Relaxed point defects in Sb2Be5Te4 (C2221)

Each is one defect in a periodic cell, named by the atoms that it adds and removes. Nearby atoms may have rearranged, and its site needn't be the most stable one. Unless it was free, the lattice is the bulk crystal's, which may come from another functional.

One interstitial H atom (Be40HSb16Te32, charge +1), loosely relaxed in r2SCAN+rVV10:
89
Lattice="11.3678 0 0 5.6839 0 11.1737 -2.842 -16.5757 0" pbc="T T T"
Te -1.419 -9.671 0.002
Te 4.263 -9.67 0.01
Te 4.23 -4.047 0.034
Te 9.911 -4.037 0.031
Sb -1.811 -15.217 0.316
Sb 3.878 -15.228 0.367
Be 0.031 -14.011 1.365
Be 5.682 -13.946 1.386
Be 2.862 -11.123 1.391
Be 8.548 -11.119 1.38
Be 0.028 -8.271 1.384
Be 5.714 -8.278 1.395
Be 2.872 -5.517 1.39
Be 8.555 -5.512 1.393
Be 5.717 -2.649 1.389
Be 11.402 -2.643 1.386
Sb 7.528 -15.259 2.353
Sb 1.855 -15.23 2.416
Te 4.344 -12.486 2.829
Te 10.056 -12.492 2.798
Te 1.468 -9.667 2.774
Te 7.16 -9.681 2.782
Te 4.317 -6.86 2.797
Te 10.001 -6.86 2.795
Te 1.514 -4.039 2.75
Te 7.2 -4.038 2.752
Sb 4.715 -1.326 3.148
Sb 10.397 -1.327 3.16
Be 8.491 -13.747 4.093
Be 2.865 -13.895 4.172
Be 5.714 -11.022 4.184
Be 11.393 -11.005 4.18
Be 2.876 -8.256 4.185
Be 8.554 -8.251 4.183
Be 5.717 -5.405 4.182
Be 11.397 -5.406 4.183
Be 2.904 -2.57 4.17
Be 8.551 -2.547 4.188
H 8.69 -15.139 4.491
Sb 12.427 -1.397 5.229
Sb 6.72 -1.323 5.209
Te 1.396 -12.473 5.525
Te 7.065 -12.507 5.571
Te 4.276 -9.674 5.595
Te 9.948 -9.672 5.589
Te 7.109 -6.861 5.569
Te 12.795 -6.863 5.568
Te 4.233 -4.05 5.615
Te 9.904 -4.048 5.609
Sb 3.861 -15.226 5.935
Sb 9.597 -15.351 6.099
Be 5.685 -14.007 6.981
Be 11.407 -13.875 6.957
Be 2.875 -11.119 6.976
Be 8.552 -11.112 6.982
Be 5.712 -8.268 6.979
Be 11.393 -8.271 6.977
Be 2.872 -5.518 6.977
Be 8.552 -5.518 6.977
Be 5.717 -2.65 6.968
Be 11.386 -2.681 6.99
Sb 1.826 -15.222 7.974
Sb 7.499 -15.247 8.06
Te 7.202 -4.038 8.335
Te 12.888 -4.047 8.347
Te 4.343 -12.499 8.408
Te 10.019 -12.478 8.418
Te 7.148 -9.674 8.365
Te 12.841 -9.671 8.358
Te 4.315 -6.857 8.391
Te 9.995 -6.859 8.389
Sb 4.698 -1.333 8.725
Sb 10.394 -1.35 8.756
Be 2.834 -13.882 9.744
Be 8.559 -13.89 9.782
Be 5.706 -11.025 9.771
Be 11.395 -11.005 9.774
Be 8.55 -8.255 9.773
Be 14.234 -8.251 9.773
Be 5.713 -5.393 9.768
Be 11.396 -5.405 9.774
Be 8.552 -2.562 9.777
Be 14.241 -2.548 9.771
Sb 6.715 -1.325 10.783
Sb 12.41 -1.329 10.802
Te 7.072 -12.497 11.13
Te 12.749 -12.489 11.13
Te 7.107 -6.854 11.152
Te 12.791 -6.859 11.162

One interstitial H atom (Be40HSb16Te32, charge -1), loosely relaxed in r2SCAN+rVV10:
89
Lattice="11.3678 0 0 5.6839 0 11.1737 -2.842 -16.5757 0" pbc="T T T"
Te -1.415 -9.693 0
Te 4.273 -9.685 0
Te 4.258 -4.084 0.016
Te 9.928 -3.997 0.011
Sb 1.55 -1.358 0.166
Sb -1.802 -15.215 0.346
Sb 3.848 -15.239 0.358
Be -0.007 -13.979 1.391
Be 5.699 -14.028 1.385
Be 8.544 -11.151 1.387
Be 2.868 -11.142 1.384
Be 0.025 -8.282 1.382
Be 5.718 -8.284 1.387
Be 2.87 -5.521 1.392
Be 8.577 -5.484 1.37
Be 5.725 -2.652 1.361
H 2.785 -1.19 1.414
Be 11.403 -2.686 1.46
Sb 1.83 -15.223 2.414
Sb 7.557 -15.237 2.399
Te 7.204 -4.037 2.748
Te 4.342 -12.512 2.813
Te 10.023 -12.486 2.838
Te 1.467 -9.681 2.77
Te 7.146 -9.693 2.779
Te 4.317 -6.872 2.797
Te 9.99 -6.87 2.79
Te 1.503 -4.103 2.806
Sb 4.659 -1.337 3.092
Sb 10.368 -1.331 3.177
Be 2.856 -13.909 4.173
Be 8.54 -13.906 4.176
Be 5.701 -11.049 4.181
Be 11.388 -11.023 4.185
Be 2.871 -8.274 4.183
Be 8.546 -8.263 4.181
Be 5.705 -5.392 4.18
Be 11.381 -5.441 4.213
Be 2.869 -2.567 4.179
Be 8.52 -2.523 4.215
Sb 6.664 -1.326 5.209
Sb 12.414 -1.33 5.21
Te 1.377 -12.495 5.53
Te 7.059 -12.514 5.547
Te 4.265 -9.692 5.594
Te 9.94 -9.682 5.594
Te 7.106 -6.858 5.565
Te 12.79 -6.896 5.58
Te 9.9 -4.051 5.616
Te 4.226 -4.046 5.616
Sb 3.836 -15.233 5.939
Sb 9.543 -15.226 5.941
Be 5.68 -14.025 6.963
Be 11.386 -13.994 6.957
Be 2.863 -11.158 6.978
Be 8.54 -11.147 6.977
Be 5.704 -8.274 6.972
Be 11.386 -8.297 6.987
Be 2.868 -5.52 6.965
Be 8.537 -5.499 6.997
Be 11.404 -2.664 6.962
Be 5.639 -2.583 7.013
Sb 1.802 -15.261 7.974
Sb 7.526 -15.241 7.996
Te 12.879 -4.059 8.328
Te 7.187 -4.007 8.339
Te 4.339 -12.526 8.41
Te 10.019 -12.51 8.405
Te 7.141 -9.683 8.356
Te 12.834 -9.696 8.368
Te 4.315 -6.859 8.391
Te 9.988 -6.876 8.387
Sb 10.394 -1.343 8.716
Sb 4.815 -1.293 8.863
Be 2.837 -13.957 9.722
Be 14.273 -2.478 9.665
Be 8.536 -13.91 9.763
Be 11.396 -11.058 9.774
Be 5.703 -11.049 9.757
Be 8.546 -8.271 9.77
Be 14.242 -8.271 9.769
Be 5.718 -5.371 9.769
Be 11.411 -5.427 9.753
Be 8.586 -2.578 9.769
Sb 12.416 -1.331 10.767
Te 7.066 -12.501 11.132
Te 12.757 -12.534 11.13
Te 7.104 -6.861 11.148
Te 12.808 -6.868 11.154

One interstitial H atom (Be40HSb16Te32, atomic moments summing to 0.4 μB), loosely relaxed in r2SCAN+rVV10:
89
Lattice="11.3678 0 0 5.6839 0 11.1737 -2.842 -16.5757 0" pbc="T T T"
Te -1.422 -9.693 0.008
Te 4.27 -9.684 0.006
Te 4.244 -4.081 0.022
Te 9.952 -3.966 0.016
Sb 1.584 -1.35 0.193
Sb -1.82 -15.214 0.364
Sb 3.854 -15.23 0.367
Be -0.01 -13.974 1.4
Be 5.699 -14.023 1.402
Be 8.549 -11.154 1.395
Be 2.869 -11.142 1.389
Be 0.022 -8.282 1.385
Be 5.722 -8.288 1.388
Be 2.866 -5.531 1.393
Be 8.586 -5.475 1.365
Be 5.706 -2.661 1.39
H 2.826 -1.157 1.402
Be 11.427 -2.674 1.478
Sb 1.829 -15.226 2.419
Sb 7.546 -15.235 2.432
Te 7.208 -4.046 2.744
Te 4.348 -12.505 2.824
Te 10.028 -12.486 2.85
Te 1.471 -9.678 2.77
Te 7.152 -9.692 2.777
Te 4.314 -6.883 2.791
Te 9.993 -6.86 2.79
Te 1.512 -4.103 2.81
Sb 4.713 -1.334 3.158
Sb 10.4 -1.328 3.19
Be 2.853 -13.898 4.169
Be 8.549 -13.9 4.194
Be 5.708 -11.039 4.189
Be 11.389 -11.01 4.187
Be 2.872 -8.276 4.189
Be 8.551 -8.262 4.182
Be 5.723 -5.429 4.159
Be 11.385 -5.442 4.217
Be 2.886 -2.57 4.191
Be 8.564 -2.554 4.185
Sb 6.737 -1.326 5.184
Sb 12.436 -1.331 5.226
Te 1.381 -12.488 5.532
Te 7.06 -12.512 5.554
Te 4.269 -9.688 5.602
Te 9.943 -9.677 5.601
Te 7.112 -6.862 5.573
Te 12.792 -6.892 5.585
Te 4.238 -4.09 5.584
Te 9.91 -4.051 5.625
Sb 3.871 -15.23 5.919
Sb 9.559 -15.228 5.953
Be 5.703 -2.658 6.895
Be 5.698 -14.018 6.974
Be 11.386 -13.967 6.959
Be 2.863 -11.148 6.981
Be 8.541 -11.142 6.981
Be 5.71 -8.277 6.981
Be 11.386 -8.292 6.994
Be 2.873 -5.529 6.978
Be 8.529 -5.484 6.999
Be 11.416 -2.664 6.969
Sb 1.841 -15.239 7.959
Sb 7.541 -15.235 8.005
Te 12.872 -4.072 8.344
Te 7.17 -3.98 8.349
Te 4.332 -12.533 8.414
Te 10.026 -12.505 8.413
Te 7.14 -9.69 8.366
Te 12.837 -9.692 8.375
Te 4.32 -6.858 8.397
Te 9.977 -6.868 8.386
Sb 4.359 -1.354 8.36
Sb 10.402 -1.339 8.712
Be 2.843 -13.949 9.757
Be 8.541 -13.902 9.773
Be 5.698 -11.049 9.772
Be 11.394 -11.046 9.777
Be 8.542 -8.27 9.775
Be 14.243 -8.268 9.775
Be 5.712 -5.368 9.767
Be 11.398 -5.44 9.768
Be 8.589 -2.563 9.754
Be 14.193 -2.535 9.768
Sb 12.375 -1.325 10.808
Te 7.063 -12.505 11.14
Te 12.747 -12.534 11.134
Te 7.096 -6.856 11.149
Te 12.812 -6.864 11.16
